Relaxed structures from a DFT study of the Σ17 (530)[001] symmetric tilt grain boundary in β-Sn

They can include metastable forms and reference structures, such as a clean host or a free molecule. Learned potentials proposed many of the starting structures, and made any amorphous part.

One form of the boundary (Sn56), relaxed in r2SCAN:
{"group": "C222_1", "cell": {"a": 3.189, "b": 34.306, "c": 28.593}, "sites": [["Sn", "4a", 0.1874, 0, 0.5], ["Sn", "4b", 0, 0.1366, 0.75], ["Sn", "4b", 0, 0.3239, 0.75], ["Sn", "4b", 0, 0.4815, 0.25], ["Sn", "8c", 0.0618, 0.4298, 0.9392], ["Sn", "8c", 0.0682, 0.2827, 0.8429], ["Sn", "8c", 0.0934, 0.191, 0.0191], ["Sn", "8c", 0.094, 0.1021, 0.1979], ["Sn", "8c", 0.0971, 0.3425, 0.1171], ["Sn", "8c", 0.1058, 0.0429, 0.9119], ["Sn", "8c", 0.1166, 0.1449, 0.393], ["Sn", "8c", 0.1271, 0.2917, 0.3005], ["Sn", "8c", 0.1389, 0.4745, 0.6533], ["Sn", "8c", 0.1503, 0.2345, 0.5697], ["Sn", "8c", 0.1733, 0.3854, 0.4711], ["Sn", "8c", 0.2184, 0.4174, 0.1746]]}

One form of the boundary (Sn56), relaxed in r2SCAN:
{"group": "P2_1", "cell": {"a": 3.189, "b": 28.593, "c": 17.227, "beta": 95.31}, "sites": [["Sn", "2a", 0.0083, 0.275, 0.704], ["Sn", "2a", 0.0284, 0.0799, 0.7899], ["Sn", "2a", 0.0637, 0.0609, 0.4141], ["Sn", "2a", 0.0864, 0.9032, 0.969], ["Sn", "2a", 0.097, 0.4538, 0.882], ["Sn", "2a", 0.1368, 0.7229, 0.7733], ["Sn", "2a", 0.1497, 0.8849, 0.5859], ["Sn", "2a", 0.1662, 0.1724, 0.0833], ["Sn", "2a", 0.1877, 0.4729, 0.5], ["Sn", "2a", 0.1957, 0.1708, 0.704], ["Sn", "2a", 0.1986, 0.2983, 0.3346], ["Sn", "2a", 0.2139, 0.0018, 0.2707], ["Sn", "2a", 0.2145, 0.6301, 0.0654], ["Sn", "2a", 0.2443, 0.3558, 0.1849], ["Sn", "2a", 0.2613, 0.3659, 0.7899], ["Sn", "2a", 0.2848, 0.992, 0.8819], ["Sn", "2a", 0.3242, 0.7229, 0.1481], ["Sn", "2a", 0.3352, 0.8196, 0.4491], ["Sn", "2a", 0.3507, 0.8157, 0.0654], ["Sn", "2a", 0.3642, 0.6475, 0.6654], ["Sn", "2a", 0.3677, 0.5337, 0.3596], ["Sn", "2a", 0.3828, 0.5426, 0.9691], ["Sn", "2a", 0.386, 0.1261, 0.5509], ["Sn", "2a", 0.4167, 0.2734, 0.0833], ["Sn", "2a", 0.4406, 0.0899, 0.1849], ["Sn", "2a", 0.4433, 0.944, 0.7293], ["Sn", "2a", 0.4815, 0.2229, 0.4629], ["Sn", "2a", 0.492, 0.9121, 0.3596]]}

One form of the boundary (Sn60), relaxed in r2SCAN:
60
Lattice="3.1886 0 0 -1.5943 17.1528 0 0 0 30.6142" pbc="T T T"
Sn 0.319 13.089 0
Sn -0.468 6.645 0.607
Sn 0.31 0.001 1.024
Sn 1.126 10.508 1.441
Sn 1.913 4.065 2.048
Sn -0.65 14.565 2.481
Sn 0.137 8.186 3.207
Sn 2.659 1.506 3.526
Sn 1.857 12.014 4.025
Sn 1.22 5.652 4.56
Sn 0.371 16.017 4.942
Sn -0.407 9.713 5.893
Sn 0.221 3.164 6.006
Sn 0.718 13.409 6.517
Sn 1.845 7.107 7.18
Sn 1.149 0.614 7.25
Sn 0 4.578 8.678
Sn 0 11.223 8.678
Sn 1.594 15.266 8.677
Sn 2.04 0.613 10.106
Sn 1.344 7.106 10.177
Sn -0.719 13.408 10.838
Sn -0.221 3.164 11.349
Sn 0.407 9.713 11.462
Sn -0.372 16.016 12.414
Sn 1.969 5.651 12.796
Sn 1.332 12.013 13.331
Sn 0.529 1.505 13.83
Sn -0.137 8.186 14.148
Sn 0.65 14.564 14.874
Sn 1.275 4.064 15.307
Sn 2.063 10.507 15.914
Sn 2.878 -0.001 16.331
Sn 0.468 6.645 16.748
Sn -0.319 13.088 17.355
Sn 2.244 2.588 17.788
Sn 1.458 8.967 18.514
Sn -1.065 15.647 18.833
Sn -0.262 5.139 19.332
Sn 0.375 11.501 19.867
Sn 1.223 1.136 20.249
Sn 2.001 7.44 21.2
Sn 1.373 13.988 21.313
Sn 0.877 3.744 21.824
Sn -0.25 10.046 22.487
Sn 0.446 16.539 22.557
Sn 0 1.887 23.985
Sn 1.594 5.93 23.985
Sn 1.594 12.575 23.985
Sn -0.446 16.54 25.413
Sn 0.251 10.047 25.484
Sn 2.313 3.744 26.145
Sn 1.816 13.989 26.656
Sn 1.187 7.44 26.769
Sn 1.966 1.137 27.721
Sn -0.375 11.502 28.103
Sn 0.263 5.14 28.638
Sn 1.065 15.648 29.137
Sn 1.731 8.967 29.455
Sn 0.945 2.588 30.182

One form of the boundary (Sn110), relaxed in r2SCAN:
110
Lattice="6.3773 0 0 1.5943 17.1528 0 0 0 28.4094" pbc="T T T"
Sn 2.006 12.083 0.326
Sn 5.131 12.101 0.306
Sn 1.181 5.353 0.533
Sn 4.385 5.362 0.539
Sn 3.575 16.213 1.614
Sn 6.767 16.236 1.613
Sn 6.108 9.638 1.722
Sn 2.898 9.494 1.801
Sn 4.478 2.823 2.21
Sn 1.165 2.945 2.429
Sn 5.1 7.089 2.844
Sn 4.434 13.595 2.876
Sn 7.619 13.598 2.863
Sn 1.825 6.934 2.964
Sn 4.801 0.561 4.319
Sn 3.213 4.527 4.334
Sn 3.189 11.067 4.33
Sn 6.383 11.072 4.33
Sn 1.614 0.542 4.361
Sn 4.554 6.955 5.711
Sn 1.278 7.097 5.826
Sn 1.962 13.617 5.804
Sn 5.151 13.611 5.825
Sn 5.243 2.959 6.26
Sn 1.922 2.829 6.447
Sn 3.503 9.525 6.879
Sn 6.667 9.652 6.948
Sn 6.007 16.232 7.048
Sn 2.811 16.239 7.069
Sn 1.992 5.364 8.124
Sn 5.192 5.373 8.148
Sn 1.245 12.117 8.362
Sn 4.378 12.104 8.355
Sn 3.883 1.59 8.677
Sn 0.681 1.372 9.084
Sn 2.767 8.031 9.452
Sn 5.961 8.036 9.462
Sn 3.536 14.709 9.697
Sn 6.719 14.712 9.688
Sn 1.069 3.938 10.648
Sn 4.253 3.915 10.654
Sn 1.981 10.597 10.885
Sn 5.176 10.608 10.877
Sn 2.433 0.013 11.431
Sn 5.51 0.011 11.45
Sn 3.571 6.566 11.987
Sn 6.752 6.565 12.002
Sn 2.665 13.228 12.225
Sn 5.849 13.256 12.226
Sn 1.914 2.466 13.201
Sn 5.119 2.462 13.189
Sn 1.171 9.135 13.42
Sn 4.364 9.13 13.406
Sn 2.285 15.799 13.794
Sn 5.486 15.577 14.197
Sn 2.841 5.052 14.511
Sn 5.966 5.07 14.53
Sn 3.587 11.791 14.744
Sn 6.79 11.8 14.738
Sn 1.205 0.917 15.818
Sn 4.397 0.939 15.819
Sn 1.864 7.515 15.927
Sn 5.074 7.659 16.006
Sn 3.494 14.33 16.415
Sn 6.807 14.208 16.634
Sn 2.872 10.064 17.049
Sn 0.353 3.555 17.068
Sn 3.538 3.558 17.081
Sn 6.146 10.219 17.168
Sn 1.589 6.081 18.535
Sn 4.782 6.086 18.534
Sn 4.759 12.626 18.538
Sn 3.171 16.592 18.524
Sn 6.357 16.611 18.566
Sn 3.417 10.198 19.916
Sn 2.82 3.542 20.029
Sn 6.01 3.535 20.009
Sn 6.694 10.056 20.031
Sn 2.729 14.194 20.465
Sn 6.049 14.323 20.652
Sn 4.469 7.628 21.083
Sn 1.304 7.5 21.153
Sn 1.965 0.921 21.253
Sn 5.161 0.914 21.274
Sn 5.98 11.789 22.329
Sn 2.779 11.78 22.353
Sn 3.593 5.049 22.56
Sn 6.727 5.035 22.567
Sn 4.088 15.562 22.881
Sn 7.291 15.781 23.289
Sn 2.011 9.116 23.667
Sn 5.205 9.121 23.656
Sn 1.252 2.441 23.893
Sn 4.435 2.444 23.901
Sn 3.719 13.238 24.859
Sn 6.903 13.215 24.853
Sn 2.796 6.545 25.081
Sn 5.991 6.556 25.09
Sn 5.539 17.14 25.636
Sn 2.462 17.141 25.655
Sn 1.22 10.588 26.206
Sn 4.4 10.587 26.192
Sn 2.123 3.897 26.431
Sn 5.307 3.925 26.43
Sn 2.853 14.691 27.394
Sn 6.057 14.686 27.406
Sn 3.608 8.023 27.611
Sn 6.801 8.018 27.625
Sn 5.686 1.354 27.998
Sn 2.486 1.576 28.402

One form of the boundary (Sn56), relaxed in r2SCAN:
{"group": "C222_1", "cell": {"a": 3.189, "b": 34.306, "c": 28.593}, "sites": [["Sn", "4a", 0.1874, 0.5, 0], ["Sn", "4b", 0, 0.0185, 0.75], ["Sn", "4b", 0, 0.1761, 0.25], ["Sn", "4b", 0, 0.3634, 0.25], ["Sn", "8c", 0.0618, 0.0702, 0.4392], ["Sn", "8c", 0.0681, 0.2173, 0.3429], ["Sn", "8c", 0.0933, 0.309, 0.5191], ["Sn", "8c", 0.094, 0.3979, 0.6979], ["Sn", "8c", 0.097, 0.1575, 0.6171], ["Sn", "8c", 0.1058, 0.4571, 0.4119], ["Sn", "8c", 0.1167, 0.355, 0.893], ["Sn", "8c", 0.1273, 0.2083, 0.8005], ["Sn", "8c", 0.139, 0.0255, 0.1533], ["Sn", "8c", 0.1505, 0.2655, 0.0697], ["Sn", "8c", 0.1734, 0.1146, 0.9711], ["Sn", "8c", 0.2185, 0.0826, 0.6746]]}

One form of the boundary (Sn56), relaxed in r2SCAN:
{"group": "P2_1/c", "cell": {"a": 3.189, "b": 28.656, "c": 17.227, "beta": 95.31}, "sites": [["Sn", "4e", 0.0782, 0.0634, 0.336], ["Sn", "4e", 0.1074, 0.2352, 0.1418], ["Sn", "4e", 0.1418, 0.0435, 0.9587], ["Sn", "4e", 0.1921, 0.7172, 0.7143], ["Sn", "4e", 0.205, 0.6256, 0.6361], ["Sn", "4e", 0.2058, 0.6163, 0.0195], ["Sn", "4e", 0.2537, 0.1617, 0.6233], ["Sn", "4e", 0.269, 0.5137, 0.3139], ["Sn", "4e", 0.3142, 0.5263, 0.9275], ["Sn", "4e", 0.3177, 0.1537, 0.2537], ["Sn", "4e", 0.3887, 0.6927, 0.5036], ["Sn", "4e", 0.4149, 0.0744, 0.7201], ["Sn", "4e", 0.4286, 0.7122, 0.0952], ["Sn", "4e", 0.4701, 0.1035, 0.1001]]}

The cleaved cell (Sn56), relaxed in r2SCAN:
56
Lattice="3.1886 0 0 -1.5943 17.1528 0 0 0 41.5933" pbc="T T F"
Sn -0.446 7.781 6.909
Sn 1.451 12.965 7.274
Sn -0.171 4.773 7.926
Sn -0.19 10.485 8.172
Sn 1.362 0.804 8.897
Sn 1.211 7.017 9.546
Sn 1.524 13.813 10.095
Sn 2.755 3.059 10.387
Sn 0.276 9.665 10.982
Sn -0.357 16.244 11.324
Sn 1.832 5.484 12.146
Sn 1.081 12.146 12.478
Sn 0.152 1.571 13.052
Sn -0.487 8.054 13.506
Sn 0.234 14.721 13.927
Sn 1.112 3.958 14.676
Sn 1.926 10.614 14.998
Sn 2.551 0.051 15.55
Sn 0.328 6.58 16.051
Sn -0.636 13.225 16.447
Sn 1.768 2.474 17.255
Sn 1.082 9.144 17.51
Sn -1.264 15.739 18.05
Sn -0.364 5.024 18.595
Sn 0.326 11.758 18.915
Sn 1.102 0.968 19.891
Sn 1.876 7.535 20.006
Sn 0.7 14.368 20.508
Sn 0.351 3.598 21.177
Sn -0.513 10.092 21.315
Sn -0.008 16.573 22.608
Sn 1.562 6.136 22.672
Sn 1.51 12.562 22.702
Sn -0.268 3.64 24.156
Sn 0.376 10.118 24.189
Sn -0.673 14.401 24.867
Sn 1.293 7.534 25.32
Sn 2.093 0.953 25.362
Sn -0.487 11.838 26.518
Sn 0.4 5.067 26.798
Sn 1.058 15.795 27.334
Sn 2.115 9.135 27.853
Sn 1.368 2.43 28.032
Sn 0.716 13.221 28.974
Sn -0.331 6.58 29.329
Sn -0.676 17.127 29.783
Sn 1.093 10.58 30.383
Sn 2.312 3.918 30.628
Sn -0.48 14.624 31.569
Sn 0.676 7.998 32.05
Sn 2.58 1.392 32.368
Sn -0.58 11.83 32.718
Sn 0.885 5.187 32.994
Sn 1.003 15.978 33.881
Sn -0.714 9.369 34.376
Sn 0.919 2.758 34.685

The cleaved cell (Sn56), relaxed in r2SCAN:
56
Lattice="3.1886 0 0 -1.5943 17.1528 0 0 0 41.5933" pbc="T T F"
Sn 0.644 6.725 6.926
Sn -0.854 13.411 7.317
Sn 2.224 2.666 7.947
Sn 0.735 9.26 8.461
Sn -0.925 15.878 8.976
Sn 2.048 5.335 9.249
Sn 0.91 12.029 9.628
Sn 0.547 1.442 10.308
Sn -0.737 7.944 10.807
Sn 0.587 14.575 11.316
Sn 1.047 3.959 11.954
Sn 1.997 10.56 12.233
Sn 0.862 17.15 12.867
Sn 0.371 6.552 13.371
Sn -0.717 13.166 13.74
Sn 1.798 2.487 14.537
Sn 1.071 9.159 14.78
Sn -1.08 15.757 15.339
Sn -0.378 5.015 15.919
Sn 0.435 11.775 16.228
Sn 1.171 0.961 17.212
Sn 1.84 7.526 17.27
Sn 0.697 14.393 17.767
Sn 0.236 3.56 18.541
Sn -0.465 10.068 18.545
Sn 1.62 6.117 19.939
Sn 1.566 12.54 19.959
Sn 0.006 16.597 19.986
Sn 0.442 10.099 21.404
Sn 2.83 3.61 21.491
Sn -0.698 14.391 22.098
Sn 1.349 7.525 22.594
Sn 2.068 0.967 22.723
Sn -0.415 11.81 23.741
Sn 0.347 5.069 24.086
Sn 1.264 15.764 24.567
Sn 2.066 9.131 25.097
Sn 1.396 2.49 25.342
Sn 0.649 13.241 26.193
Sn -0.31 6.631 26.628
Sn 0.635 0.079 27.103
Sn 1.136 10.589 27.594
Sn 2.144 3.956 27.925
Sn -0.306 14.703 28.702
Sn 0.374 8.09 29.214
Sn 3.018 1.563 29.598
Sn -1.091 12.091 30.052
Sn 1.399 5.474 30.439
Sn 0.59 16.232 31.261
Sn -0.438 9.657 31.844
Sn 0.449 3.091 32.284
Sn 1.232 13.515 32.502
Sn 2.064 6.912 32.93
Sn 1.91 0.789 33.685
Sn -0.221 11.466 34.224
Sn 0.371 4.914 34.667

The cleaved cell (Sn56), relaxed in r2SCAN under constraints:
56
Lattice="3.1886 0 0 -1.5943 17.1528 0 0 0 41.5933" pbc="T T F"
Sn -0.418 7.724 6.885
Sn 1.495 12.892 7.217
Sn -0.139 4.731 7.916
Sn -0.156 10.426 8.142
Sn 1.386 0.825 8.847
Sn 1.255 6.97 9.536
Sn 1.599 13.76 10.031
Sn 2.79 3.039 10.39
Sn 0.297 9.622 10.957
Sn -0.374 16.232 11.25
Sn 1.844 5.451 12.15
Sn 1.135 12.108 12.428
Sn 0.219 1.533 13.03
Sn -0.45 8.023 13.491
Sn 0.286 14.708 13.831
Sn 1.114 3.924 14.681
Sn 1.936 10.581 14.972
Sn 2.591 0 15.512
Sn 0.298 6.552 16.058
Sn -0.552 13.221 16.339
Sn 1.791 2.409 17.249
Sn 1.115 9.108 17.505
Sn -1.257 15.681 18.03
Sn -0.372 4.972 18.57
Sn 0.309 11.75 18.859
Sn 1.151 0.876 19.894
Sn 1.812 7.455 20.004
Sn 0.697 14.318 20.504
Sn 0.3 3.502 21.171
Sn -0.405 10.008 21.216
Sn 1.594 6.04 22.66
Sn 1.594 12.467 22.66
Sn 0 16.519 22.66
Sn -0.3 3.502 24.148
Sn 0.405 10.008 24.104
Sn -0.697 14.318 24.816
Sn 1.377 7.455 25.316
Sn 2.037 0.876 25.426
Sn -0.309 11.75 26.461
Sn 0.372 4.972 26.75
Sn 1.257 15.681 27.29
Sn 2.074 9.108 27.815
Sn 1.397 2.409 28.071
Sn 0.552 13.221 28.981
Sn -0.298 6.552 29.262
Sn 0.597 0 29.808
Sn 1.1 10.594 30.351
Sn 2.281 3.934 30.648
Sn -0.515 14.652 31.576
Sn 0.635 8.016 31.997
Sn 2.624 1.418 32.413
Sn -0.627 11.845 32.702
Sn 0.839 5.223 32.986
Sn 0.926 15.992 33.903
Sn -0.745 9.367 34.339
Sn 0.895 2.817 34.708

The cleaved cell (Sn56), relaxed in r2SCAN under constraints:
56
Lattice="3.1886 0 0 -1.5943 17.1528 0 0 0 41.5933" pbc="T T F"
Sn 0.615 6.694 6.942
Sn -0.807 13.398 7.285
Sn 2.232 2.722 7.902
Sn 0.727 9.273 8.414
Sn -0.886 15.939 8.848
Sn 2.053 5.351 9.282
Sn 0.941 12.032 9.604
Sn 0.536 1.479 10.25
Sn -0.708 7.99 10.781
Sn 0.582 14.636 11.186
Sn 1.062 3.949 11.968
Sn 1.956 10.576 12.244
Sn 2.591 0 12.808
Sn 0.298 6.552 13.354
Sn -0.552 13.221 13.635
Sn 1.791 2.409 14.545
Sn 1.115 9.108 14.802
Sn -1.257 15.681 15.327
Sn -0.372 4.972 15.866
Sn 0.309 11.75 16.155
Sn 1.151 0.876 17.19
Sn 1.812 7.455 17.3
Sn 0.697 14.318 17.8
Sn 0.3 3.502 18.468
Sn -0.405 10.008 18.513
Sn 1.594 6.04 19.956
Sn 1.594 12.467 19.956
Sn 0 16.519 19.956
Sn -0.3 3.502 21.445
Sn 0.405 10.008 21.4
Sn -0.697 14.318 22.113
Sn 1.377 7.455 22.613
Sn 2.037 0.876 22.723
Sn -0.309 11.75 23.757
Sn 0.372 4.972 24.047
Sn 1.257 15.681 24.586
Sn 2.074 9.108 25.111
Sn 1.397 2.409 25.367
Sn 0.552 13.221 26.278
Sn -0.298 6.552 26.559
Sn 0.597 0 27.105
Sn 1.132 10.547 27.61
Sn 2.149 3.905 27.923
Sn -0.341 14.675 28.783
Sn 0.333 8.025 29.171
Sn 3 1.504 29.599
Sn 2.04 12.05 30.088
Sn 1.408 5.438 30.422
Sn 0.595 16.2 31.324
Sn -0.434 9.593 31.821
Sn 0.431 3.057 32.263
Sn 1.214 13.465 32.553
Sn 2.041 6.869 32.92
Sn 1.898 0.794 33.72
Sn -0.229 11.37 34.226
Sn 0.359 4.872 34.651
